Relaxed surfaces of Co2Zn4Ni3 (P2/m)

Miller indices refer to the conventional cell with roughly a = 4.2 Å, b = 8.1 Å, c = 6.3 Å, beta = 99.2°. A slab's termination, or an adsorbate's site, needn't be the most stable one. Unless it was free, the lattice is the bulk crystal's, which may come from another functional.

A (001) slab (8 Co, 12 Ni and 16 Zn atoms), relaxed in RPBE:
36
Lattice="4.3343 0 0 0 8.0422 0 0 0 24.7151" pbc="T T F"
Zn 3.472 0 6.894
Zn 3.452 2.683 6.876
Zn 3.452 5.359 6.876
Ni 1.298 1.329 7.173
Ni 1.298 4.021 7.176
Ni 1.298 6.714 7.173
Co 2.865 1.29 9.129
Co 2.847 4.021 9.119
Co 2.865 6.752 9.129
Co 0.644 0 9.165
Zn 0.664 2.656 9.205
Zn 0.664 5.386 9.205
Zn 2.324 0 11.277
Ni 0.172 1.326 11.292
Zn 2.355 2.679 11.288
Ni 0.187 4.021 11.303
Zn 2.355 5.363 11.288
Ni 0.172 6.716 11.292
Zn 4.096 0 13.438
Ni 1.913 1.326 13.423
Zn 4.065 2.679 13.427
Ni 1.898 4.021 13.412
Zn 4.065 5.363 13.427
Ni 1.913 6.716 13.423
Co 1.442 0 15.55
Zn 1.422 2.656 15.51
Zn 1.422 5.386 15.51
Co 3.555 1.29 15.586
Co 3.572 4.021 15.596
Co 3.555 6.752 15.586
Ni 0.788 1.329 17.542
Ni 0.788 4.021 17.539
Ni 0.788 6.714 17.542
Zn 2.948 0 17.821
Zn 2.968 2.683 17.839
Zn 2.968 5.359 17.839

A (001) slab with H added as an adsorbate (16 Co, 1 H, 24 Ni and 32 Zn atoms, net moment 0.5 μB), relaxed in RPBE with the first 48 atoms held:
73
Lattice="-8.6686 0 0 -4.3343 -8.0422 0 0 0 24.7151" pbc="T T F"
Zn -9.551 -5.359 5.626
Zn -5.216 -5.359 5.626
Zn -9.551 -2.683 5.626
Zn -5.216 -2.683 5.626
Zn -5.197 0 5.644
Zn -0.863 0 5.644
Ni -11.705 -6.714 5.923
Ni -7.371 -6.714 5.923
Ni -7.371 -4.021 5.926
Ni -3.037 -4.021 5.926
Ni -7.371 -1.329 5.923
Ni -3.037 -1.329 5.923
Co -10.138 -6.752 7.879
Co -5.804 -6.752 7.879
Co -10.156 -4.021 7.869
Co -5.821 -4.021 7.869
Co -5.804 -1.29 7.879
Co -1.469 -1.29 7.879
Co -8.025 0 7.915
Co -3.691 0 7.915
Zn -8.005 -5.386 7.955
Zn -3.67 -5.386 7.955
Zn -8.005 -2.656 7.955
Zn -3.67 -2.656 7.955
Ni -8.496 -6.716 10.042
Ni -4.162 -6.716 10.042
Zn -10.648 -5.363 10.038
Zn -6.314 -5.363 10.038
Zn -6.314 -2.679 10.038
Zn -1.979 -2.679 10.038
Ni -8.496 -1.326 10.042
Ni -4.162 -1.326 10.042
Zn -6.345 0 10.027
Zn -2.01 0 10.027
Ni -8.481 -4.021 10.053
Ni -4.147 -4.021 10.053
Ni -11.09 -6.716 12.173
Ni -6.755 -6.716 12.173
Zn -8.938 -5.363 12.177
Zn -4.604 -5.363 12.177
Ni -6.77 -4.021 12.162
Ni -2.436 -4.021 12.162
Zn -8.938 -2.679 12.177
Zn -4.604 -2.679 12.177
Ni -6.755 -1.326 12.173
Ni -2.421 -1.326 12.173
Zn -4.573 0 12.188
Zn -0.239 0 12.188
Co -11.563 -8.033 14.291
Co -9.447 -6.749 14.33
Co -5.108 -6.748 14.332
Zn -7.25 -5.392 14.253
Zn -2.911 -5.367 14.274
Co -9.433 -4.015 14.348
Co -5.105 -4.041 14.338
Zn -7.241 -2.654 14.254
Zn -2.926 -2.661 14.262
Co -5.108 -1.283 14.334
Co -0.787 -1.3 14.339
Co -2.902 -0.011 14.302
Ni -12.176 -6.703 16.288
Ni -7.84 -6.728 16.284
Ni -7.832 -4.031 16.28
Ni -3.487 -1.372 16.344
Ni -7.834 -1.319 16.284
Ni -3.491 -4 16.352
Zn -5.679 -8.036 16.559
Zn -9.985 -5.373 16.588
Zn -5.662 -5.358 16.586
Zn -9.944 -2.688 16.586
Zn -5.677 -2.685 16.568
Zn -5.675 -0.005 16.563
H -3.18 -2.681 17.342

A (001) slab with CH3 added as an adsorbate (1 C, 16 Co, 3 H, 24 Ni and 32 Zn atoms, net moment 0.5 μB), relaxed in RPBE with the first 48 atoms held:
76
Lattice="-8.6686 0 0 -4.3343 -8.0422 0 0 0 24.7151" pbc="T T F"
Zn -9.551 -5.359 5.626
Zn -5.216 -5.359 5.626
Zn -9.551 -2.683 5.626
Zn -5.216 -2.683 5.626
Zn -5.197 0 5.644
Zn -0.863 0 5.644
Ni -11.705 -6.714 5.923
Ni -7.371 -6.714 5.923
Ni -7.371 -4.021 5.926
Ni -3.037 -4.021 5.926
Ni -7.371 -1.329 5.923
Ni -3.037 -1.329 5.923
Co -10.138 -6.752 7.879
Co -5.804 -6.752 7.879
Co -10.156 -4.021 7.869
Co -5.821 -4.021 7.869
Co -5.804 -1.29 7.879
Co -1.469 -1.29 7.879
Co -8.025 0 7.915
Co -3.691 0 7.915
Zn -8.005 -5.386 7.955
Zn -3.67 -5.386 7.955
Zn -8.005 -2.656 7.955
Zn -3.67 -2.656 7.955
Ni -8.496 -6.716 10.042
Ni -4.162 -6.716 10.042
Zn -10.648 -5.363 10.038
Zn -6.314 -5.363 10.038
Zn -6.314 -2.679 10.038
Zn -1.979 -2.679 10.038
Ni -8.496 -1.326 10.042
Ni -4.162 -1.326 10.042
Zn -6.345 0 10.027
Zn -2.01 0 10.027
Ni -8.481 -4.021 10.053
Ni -4.147 -4.021 10.053
Ni -11.09 -6.716 12.173
Ni -6.755 -6.716 12.173
Zn -8.938 -5.363 12.177
Zn -4.604 -5.363 12.177
Ni -6.77 -4.021 12.162
Ni -2.436 -4.021 12.162
Zn -8.938 -2.679 12.177
Zn -4.604 -2.679 12.177
Ni -6.755 -1.326 12.173
Ni -2.421 -1.326 12.173
Zn -4.573 0 12.188
Zn -0.239 0 12.188
Zn -7.223 -5.393 14.243
Zn -7.239 -2.638 14.245
Co -11.565 -8.009 14.331
Co -9.432 -6.743 14.333
Co -5.07 -6.746 14.327
Zn -11.554 -5.377 14.298
Co -9.413 -4.009 14.338
Co -5.088 -4.006 14.33
Zn -2.887 -2.693 14.301
Co -5.076 -1.316 14.318
Co -0.761 -1.303 14.32
Co -2.94 -0.021 14.289
Ni -6.69 -6.752 16.286
Ni -6.69 -3.989 16.27
Ni -6.693 -1.32 16.301
Ni -2.357 -1.316 16.307
Ni -11.044 -6.655 16.442
Ni -2.361 -4.078 16.446
Zn -8.863 -8.038 16.534
Zn -8.791 -5.359 16.483
Zn -4.596 -5.35 16.505
Zn -4.533 -2.658 16.547
Zn -0.176 -0.019 16.525
Zn -8.868 -2.686 16.554
C -11.487 -5.35 18.145
H -10.925 -6.255 18.474
H -10.913 -4.478 18.526
H -3.762 -5.36 18.714

A (001) slab (16 Co, 24 Ni and 32 Zn atoms, net moment 0.2 μB), relaxed in RPBE with the first 48 atoms held:
72
Lattice="-8.6686 0 0 -4.3343 -8.0422 0 0 0 24.7151" pbc="T T F"
Zn -9.551 -5.359 5.626
Zn -5.216 -5.359 5.626
Zn -9.551 -2.683 5.626
Zn -5.216 -2.683 5.626
Zn -5.197 0 5.644
Zn -0.863 0 5.644
Ni -11.705 -6.714 5.923
Ni -7.371 -6.714 5.923
Ni -7.371 -4.021 5.926
Ni -3.037 -4.021 5.926
Ni -7.371 -1.329 5.923
Ni -3.037 -1.329 5.923
Co -10.138 -6.752 7.879
Co -5.804 -6.752 7.879
Co -10.156 -4.021 7.869
Co -5.821 -4.021 7.869
Co -5.804 -1.29 7.879
Co -1.469 -1.29 7.879
Co -8.025 0 7.915
Co -3.691 0 7.915
Zn -8.005 -5.386 7.955
Zn -3.67 -5.386 7.955
Zn -8.005 -2.656 7.955
Zn -3.67 -2.656 7.955
Ni -8.496 -6.716 10.042
Ni -4.162 -6.716 10.042
Zn -10.648 -5.363 10.038
Zn -6.314 -5.363 10.038
Zn -6.314 -2.679 10.038
Zn -1.979 -2.679 10.038
Ni -8.496 -1.326 10.042
Ni -4.162 -1.326 10.042
Zn -6.345 0 10.027
Zn -2.01 0 10.027
Ni -8.481 -4.021 10.053
Ni -4.147 -4.021 10.053
Ni -11.09 -6.716 12.173
Ni -6.755 -6.716 12.173
Zn -8.938 -5.363 12.177
Zn -4.604 -5.363 12.177
Ni -6.77 -4.021 12.162
Ni -2.436 -4.021 12.162
Zn -8.938 -2.679 12.177
Zn -4.604 -2.679 12.177
Ni -6.755 -1.326 12.173
Ni -2.421 -1.326 12.173
Zn -4.573 0 12.188
Zn -0.239 0 12.188
Co -9.424 -6.745 14.337
Co -5.092 -6.732 14.333
Zn -11.568 -5.389 14.261
Zn -7.242 -5.385 14.262
Co -9.424 -4.016 14.346
Co -5.088 -4.027 14.349
Zn -7.236 -2.654 14.264
Zn -2.907 -2.653 14.261
Co -5.091 -1.301 14.34
Co -0.758 -1.308 14.336
Co -7.288 -0.002 14.308
Co -2.939 0 14.306
Ni -11.024 -6.727 16.306
Ni -6.691 -6.721 16.306
Ni -6.688 -4.023 16.3
Ni -2.355 -4.02 16.294
Ni -6.689 -1.319 16.311
Ni -2.358 -1.322 16.31
Zn -8.862 -5.359 16.58
Zn -4.524 -5.361 16.584
Zn -8.86 -2.684 16.585
Zn -4.527 -2.684 16.584
Zn -4.512 -0.001 16.573
Zn -0.182 -0.002 16.567
